Relaxed crystal structures

AsO2 (Pnma), relaxed in r2SCAN:
{"group": "Pnma", "cell": {"a": 8.681, "b": 5.245, "c": 7.354}, "sites": [["As", "4c", 0.2626, 0.25, 0.3035], ["As", "4c", 0.0765, 0.25, 0.6717], ["O", "4c", 0.9127, 0.25, 0.5631], ["O", "4c", 0.2467, 0.25, 0.5505], ["O", "8d", 0.0924, 0.9958, 0.8176]]}

AsO2 (C2/c), relaxed in r2SCAN:
{"group": "C2/c", "cell": {"a": 11.399, "b": 4.487, "c": 5.03, "beta": 103.13}, "sites": [["As", "4c", 0.25, 0.25, 0], ["As", "4e", 0, 0.3051, 0.25], ["O", "8f", 0.1956, 0.0522, 0.6787], ["O", "8f", 0.0933, 0.4067, 0.9596]]}

AsO (P21/c), relaxed in r2SCAN:
{"group": "P2_1/c", "cell": {"a": 6.747, "b": 5.063, "c": 4.597, "beta": 118.24}, "sites": [["As", "4e", 0.2175, 0.0309, 0.14], ["O", "4e", 0.2241, 0.3706, 0.2686]]}

As8O11 (P1), relaxed in r2SCAN:
{"group": "P1", "cell": {"a": 5.431, "b": 12.916, "c": 4.602, "alpha": 92.13, "beta": 94.69, "gamma": 91.08}, "sites": [["As", "1a", 0.27, 0.138, 0.04], ["As", "1a", 0.7048, 0.3802, 0.5324], ["As", "1a", 0.3074, 0.3341, -0.0166], ["As", "1a", 0.8641, 0.1402, 0.5113], ["As", "1a", 0.7554, 0.9003, 0.976], ["As", "1a", 0.2394, 0.5999, 0.4447], ["As", "1a", 0.6391, 0.6495, 0.9874], ["As", "1a", 0.1493, 0.8513, 0.5099], ["O", "1a", 0.9175, 0.2776, 0.5929], ["O", "1a", 0.6256, 0.3525, 0.1536], ["O", "1a", 0.1637, 0.1047, 0.6684], ["O", "1a", 0.9558, 0.1343, 0.1498], ["O", "1a", 0.4241, 0.3188, 0.6267], ["O", "1a", 0.5741, 0.7833, 0.9352], ["O", "1a", 0.0717, 0.7165, 0.4268], ["O", "1a", 0.3425, 0.6017, 0.824], ["O", "1a", 0.8562, 0.8975, 0.3563], ["O", "1a", 0.0503, 0.858, 0.8716], ["O", "1a", 0.5396, 0.6404, 0.3477]]}

As8O11 (P1), relaxed in HSE06:
{"group": "P1", "cell": {"a": 5.615, "b": 14.118, "c": 4.656, "alpha": 94.43, "beta": 95.15, "gamma": 89.86}, "sites": [["As", "1a", 0.27, 0.142, 0.04], ["As", "1a", 0.6922, 0.3587, 0.5568], ["As", "1a", 0.3134, 0.3195, 0.0002], ["As", "1a", 0.8784, 0.1428, 0.5082], ["As", "1a", 0.7778, 0.8989, 0.9443], ["As", "1a", 0.2742, 0.6256, 0.3809], ["As", "1a", 0.656, 0.6712, 0.9324], ["As", "1a", 0.1588, 0.8537, 0.4756], ["O", "1a", 0.9116, 0.2688, 0.6074], ["O", "1a", 0.6158, 0.3303, 0.1825], ["O", "1a", 0.1652, 0.1116, 0.6714], ["O", "1a", 0.9718, 0.1393, 0.1552], ["O", "1a", 0.4305, 0.3008, 0.6521], ["O", "1a", 0.5997, 0.7942, 0.893], ["O", "1a", 0.1001, 0.7303, 0.375], ["O", "1a", 0.3745, 0.6289, 0.7554], ["O", "1a", 0.8783, 0.8959, 0.3176], ["O", "1a", 0.058, 0.8582, 0.8287], ["O", "1a", 0.5568, 0.6647, 0.2838]]}

As8O11 (P1), relaxed in r2SCAN:
{"group": "P1", "cell": {"a": 10.874, "b": 8.038, "c": 4.604, "alpha": 95.62, "beta": 94.55, "gamma": 123.46}, "sites": [["As", "1a", 0.824, 0.7774, 0.412], ["As", "1a", 0.0192, 0.758, 0.9339], ["As", "1a", 0.207, 0.1359, -0.0574], ["As", "1a", 0.4344, 0.2041, 0.4994], ["As", "1a", 0.3101, 0.7347, 0.3925], ["As", "1a", 0.4721, 0.6513, 0.9094], ["As", "1a", 0.7187, 0.1484, 0.001], ["As", "1a", -0.0412, 0.2637, 0.5655], ["O", "1a", 0.9389, 0.6959, 0.5525], ["O", "1a", 0.8672, 0.766, 0.0503], ["O", "1a", 0.3705, 0.1466, 0.112], ["O", "1a", 0.2472, 0.0966, 0.577], ["O", "1a", 0.4525, -0.0019, 0.5217], ["O", "1a", 0.4212, 0.6472, 0.527], ["O", "1a", 0.3493, 0.7199, 0.0244], ["O", "1a", 0.6486, 0.8864, -0.0048], ["O", "1a", 0.9037, 0.2399, 0.1795], ["O", "1a", 0.7744, 0.1689, 0.6433], ["O", "1a", 0.9623, 0.0424, 0.5565]]}

As8O11 (P1), relaxed in r2SCAN:
{"group": "P1", "cell": {"a": 5.457, "b": 13.47, "c": 4.602, "alpha": 101.69, "beta": 94.54, "gamma": 82.29}, "sites": [["As", "1a", 0.325, 0.898, 0.001], ["As", "1a", 0.678, 0.134, 0.5954], ["As", "1a", 0.2997, 0.0906, 0.0318], ["As", "1a", 0.9233, 0.898, 0.4735], ["As", "1a", 0.3086, 0.3586, 1.0543], ["As", "1a", 0.7312, 0.6544, 0.7178], ["As", "1a", 0.3537, 0.606, 0.1546], ["As", "1a", 0.9032, 0.4087, 0.5461], ["O", "1a", 0.9253, 0.0335, 0.6171], ["O", "1a", 0.6129, 0.1016, 0.2051], ["O", "1a", 0.234, 0.8649, 0.6148], ["O", "1a", 0.0158, 0.8919, 0.1093], ["O", "1a", 0.4189, 0.0745, 0.6669], ["O", "1a", 0.4523, 0.4725, 0.1431], ["O", "1a", 0.9416, 0.5398, 0.693], ["O", "1a", 0.6395, 0.6466, 0.333], ["O", "1a", 0.2078, 0.3585, 0.6744], ["O", "1a", 1.0024, 0.4012, 0.1797], ["O", "1a", 0.4484, 0.6125, 0.7953]]}

As8O11 (P1), relaxed in r2SCAN:
{"group": "P1", "cell": {"a": 5.437, "b": 6.799, "c": 9.206, "alpha": 102.88, "beta": 93.46, "gamma": 87.99}, "sites": [["As", "1a", 0.321, 0.785, 0.998], ["As", "1a", 0.3554, 0.1739, 0.0408], ["As", "1a", 0.303, 0.6929, 0.4952], ["As", "1a", 0.3852, 0.174, 0.5522], ["As", "1a", 0.7618, 0.2601, 0.3174], ["As", "1a", 0.7527, 0.2853, 0.8357], ["As", "1a", 0.9193, 0.7889, 0.2441], ["As", "1a", 0.9083, 0.806, 0.7435], ["O", "1a", 0.2119, 0.7306, 0.8063], ["O", "1a", 0.0126, 0.7808, 0.0614], ["O", "1a", 0.6711, 0.1895, 0.1235], ["O", "1a", 0.4699, 0.1708, 0.8603], ["O", "1a", 0.4754, 0.9157, 0.5504], ["O", "1a", 0.2158, 0.7065, 0.307], ["O", "1a", 1.0031, 0.7808, 0.5576], ["O", "1a", 0.6718, 0.2752, 0.6428], ["O", "1a", 0.4804, 0.1722, 0.3688], ["O", "1a", 0.9691, 0.0531, 0.3227], ["O", "1a", 0.9591, 0.0707, 0.8149]]}

As8O11 (P-1), relaxed in r2SCAN:
{"group": "P-1", "cell": {"a": 10.85, "b": 13.012, "c": 4.599, "alpha": 92.43, "beta": 94.18, "gamma": 90.62}, "sites": [["As", "2i", 0.9279, 0.1505, 0.5061], ["As", "2i", 0.1317, 0.1395, 0.0303], ["As", "2i", 0.1623, 0.3334, 0.9731], ["As", "2i", 0.3611, 0.3765, 0.5171], ["As", "2i", 0.436, 0.1408, 0.5039], ["As", "2i", 0.6345, 0.0969, 0.0323], ["As", "2i", 0.675, 0.3492, 0.0364], ["As", "2i", 0.8726, 0.402, 0.577], ["O", "2i", 0.0765, 0.1099, 0.6594], ["O", "2i", 0.9759, 0.1459, 0.1459], ["O", "2i", 0.3217, 0.3483, 0.1392], ["O", "2i", 0.2207, 0.316, 0.6146], ["O", "2i", 0.4692, 0.2756, 0.572], ["O", "2i", 0.5846, 0.0997, 0.6518], ["O", "2i", 0.4816, 0.1294, 0.1368], ["O", "2i", 0.7138, 0.2168, 0.0823], ["O", "2i", 0.8222, 0.3977, 0.1976], ["O", "2i", 0.7232, 0.3608, 0.6754], ["O", "2i", 0.9587, 0.2861, 0.5997]]}

As8O11 (P1), relaxed in r2SCAN:
{"group": "P1", "cell": {"a": 5.31, "b": 13.258, "c": 4.523, "alpha": 89.38, "beta": 92.65, "gamma": 89.32}, "sites": [["As", "1a", 0.212, 0.118, 0.085], ["As", "1a", 0.748, 0.4057, 0.5048], ["As", "1a", 0.3407, 0.3603, -0.0172], ["As", "1a", 0.8537, 0.1628, 0.4502], ["As", "1a", 0.7406, 0.91, 0.9086], ["As", "1a", 0.2424, 0.6149, 0.4192], ["As", "1a", 0.6467, 0.6646, 0.9411], ["As", "1a", 0.1474, 0.86, 0.4372], ["O", "1a", 0.4006, 0.2281, 0.0415], ["O", "1a", 0.9291, 0.2918, 0.5426], ["O", "1a", 0.6501, 0.3989, 0.1212], ["O", "1a", 0.073, 0.1035, 0.7193], ["O", "1a", 0.4415, 0.3668, 0.6104], ["O", "1a", 0.5666, 0.7956, 0.8933], ["O", "1a", 0.0698, 0.7299, 0.373], ["O", "1a", 0.3424, 0.6198, 0.8023], ["O", "1a", 0.8472, 0.9108, 0.2912], ["O", "1a", 0.0444, 0.8655, 0.8066], ["O", "1a", 0.5523, 0.6504, 0.3145]]}

As8O11 (P1), relaxed in r2SCAN:
{"group": "P1", "cell": {"a": 10.78, "b": 13.15, "c": 4.545, "alpha": 90.2, "beta": 93.55, "gamma": 90.64}, "sites": [["As", "1a", 0.9425, 0.152, 0.47], ["As", "1a", 0.1193, 0.1452, 0.1077], ["As", "1a", 0.1498, 0.3289, 0.9762], ["As", "1a", 0.3522, 0.3641, 0.5184], ["As", "1a", 0.433, 0.1309, 0.494], ["As", "1a", 0.6342, 0.0906, 0.023], ["As", "1a", 0.6721, 0.3386, 0.0049], ["As", "1a", 0.8675, 0.3969, 0.5374], ["As", "1a", 0.3716, 0.8928, 0.9542], ["As", "1a", 0.8801, 0.8923, 0.9445], ["As", "1a", 0.1237, 0.5943, 0.4392], ["As", "1a", 0.6178, 0.5982, 0.455], ["As", "1a", 0.3237, 0.6443, 0.9696], ["As", "1a", 0.8188, 0.6474, 0.984], ["As", "1a", 0.0776, 0.841, 0.4762], ["As", "1a", 0.5721, 0.8449, 0.4838], ["O", "1a", 0.027, 0.0984, 0.7826], ["O", "1a", 0.3097, 0.3433, 0.1376], ["O", "1a", 0.2111, 0.301, 0.6215], ["O", "1a", 0.4618, 0.2646, 0.5632], ["O", "1a", 0.5839, 0.0911, 0.6393], ["O", "1a", 0.4818, 0.1276, 0.1242], ["O", "1a", 0.7172, 0.2082, 0.0424], ["O", "1a", 0.8224, 0.3862, 0.1533], ["O", "1a", 0.716, 0.3566, 0.6352], ["O", "1a", 0.9543, 0.2827, 0.5998], ["O", "1a", 0.2874, 0.7759, 0.9172], ["O", "1a", 0.7859, 0.7793, 0.9251], ["O", "1a", 0.0391, 0.7091, 0.4034], ["O", "1a", 0.5329, 0.7131, 0.4227], ["O", "1a", 0.1738, 0.5982, 0.8219], ["O", "1a", 0.6679, 0.6021, 0.8375], ["O", "1a", 0.4227, 0.8903, 0.3368], ["O", "1a", 0.9308, 0.8899, 0.3277], ["O", "1a", 0.0269, 0.8449, 0.8428], ["O", "1a", 0.5236, 0.8558, 0.8526], ["O", "1a", 0.2761, 0.6323, 0.3383], ["O", "1a", 0.7698, 0.6376, 0.3534]]}
